Relaxed surfaces of Al7O2N6Li (P-3m1)

Miller indices refer to the conventional cell with roughly a = 3.1 Å, c = 19.5 Å. A slab's termination, or an adsorbate's site, needn't be the most stable one. Unless it was free, the lattice is the bulk crystal's, which may come from another functional.

A (11-26) slab (56 Al, 8 Li, 48 N and 16 O atoms), relaxed in r2SCAN:
128
Lattice="5.3292 0 0 0 21.6481 0 0 0 25.796" pbc="T T F"
O 2.211 0.252 7.386
N 4.425 5.916 7.527
N 4.369 12.842 7.562
Al 0.878 6.086 7.676
Al 0.805 12.838 7.838
Al 2.134 1.899 7.871
N 3.651 2.798 7.958
Li 0.894 9.79 8.036
N 1.548 17.856 8.052
N 0.915 7.83 8.43
Al 3.245 17.72 8.377
Al 3.631 4.558 8.523
Al 4.374 14.489 8.546
N 0.948 14.579 8.481
Al 3.008 20.869 8.471
Al 4.443 7.41 8.575
N 1.71 11.481 8.703
O 4.649 21.536 8.796
N 1.876 5.197 8.9
Al 3.501 12.01 8.966
Al 0.857 16.477 8.982
Al 4.579 1.703 9.099
N 4.264 16.399 9.127
O 3.728 19.302 9.134
N 1.011 2.208 9.319
Al 0.039 20.134 9.716
Al 1.826 6.944 9.868
Li 2.845 9.505 9.862
N 3.458 13.68 9.94
Al 0.95 4.012 10.032
O 1.886 20.997 9.955
N 3.546 7.576 10.119
N 4.377 10.795 10.145
Al 1.742 14.221 10.11
N 4.494 4.55 10.268
Al 0.821 11.34 10.392
Al 1.855 1.141 10.616
N 1.697 15.997 10.73
O 0.865 18.847 10.661
N 3.636 1.613 10.771
Al 3.495 16.37 10.882
Al 2.582 19.523 10.968
Li 5.272 8.852 11.077
Al 4.459 6.251 11.195
N 0.83 13.059 11.247
O 4.4 20.453 11.361
Al 3.609 3.41 11.461
N 0.885 6.841 11.451
N 1.756 10.184 11.55
Al 4.397 13.57 11.484
N 1.812 3.891 11.7
Al 3.528 10.766 11.844
O 3.527 18.092 11.789
Al 4.477 0.526 12.018
N 0.946 0.971 12.212
N 4.394 15.355 12.158
Al 5.289 18.973 12.228
Li 2.656 8.204 12.288
Al 0.831 15.872 12.331
Al 1.782 5.626 12.573
N 3.509 12.47 12.693
O 1.876 19.865 12.696
N 3.556 6.172 12.824
Al 0.938 2.782 12.925
Al 1.726 12.963 12.871
N 4.438 9.572 12.972
N 4.484 3.274 13.103
O 0.788 17.528 13.1
Al 0.882 10.119 13.223
Li 0.009 7.541 13.508
Al 1.833 21.521 13.465
N 3.6 0.389 13.638
N 1.719 14.773 13.584
Al 2.704 18.42 13.567
Al 3.516 15.219 13.778
Al 4.465 4.979 13.952
O 4.467 19.301 14.007
N 0.853 11.853 14.096
N 0.908 5.561 14.246
Al 3.597 2.174 14.312
N 1.78 8.903 14.345
Al 4.384 12.334 14.335
O 3.594 16.94 14.435
N 1.834 2.685 14.549
Al 3.535 9.494 14.601
Li 2.722 6.893 14.719
Al 0.083 17.869 14.828
Al 4.498 21.023 14.914
N 4.357 14.131 15.025
O 1.8 18.546 15.135
N 0.968 21.396 15.066
Al 0.81 14.604 15.18
Al 1.844 4.404 15.403
N 3.499 11.195 15.528
Al 0.923 1.523 15.686
N 3.617 4.95 15.651
N 4.448 8.169 15.677
Al 1.715 11.733 15.764
O 0.779 16.395 15.841
N 4.535 2.065 15.856
Li 5.149 6.24 15.934
Al 0.839 8.8 15.928
Al 2.626 17.259 16.08
N 1.653 13.537 16.477
Al 3.415 14.042 16.697
O 4.265 18.09 16.661
N 3.73 20.994 16.669
Al 4.492 3.735 16.83
Al 1.808 20.915 16.814
N 0.788 10.548 16.896
O 3.345 15.856 17
N 0.955 4.264 17.093
Al 3.551 8.334 17.221
N 1.716 1.165 17.315
Al 3.62 1.256 17.25
Al 4.363 11.187 17.273
Al 4.985 16.524 17.325
N 1.75 7.915 17.366
Al 4.749 19.673 17.419
N 1.117 19.536 17.744
Li 1.771 5.954 17.76
N 4.343 12.946 17.838
Al 0.531 13.846 17.925
Al 1.86 2.906 17.958
Al 1.787 9.659 18.12
N 3.625 2.903 18.234
N 3.569 9.829 18.269
O 0.454 15.493 18.41
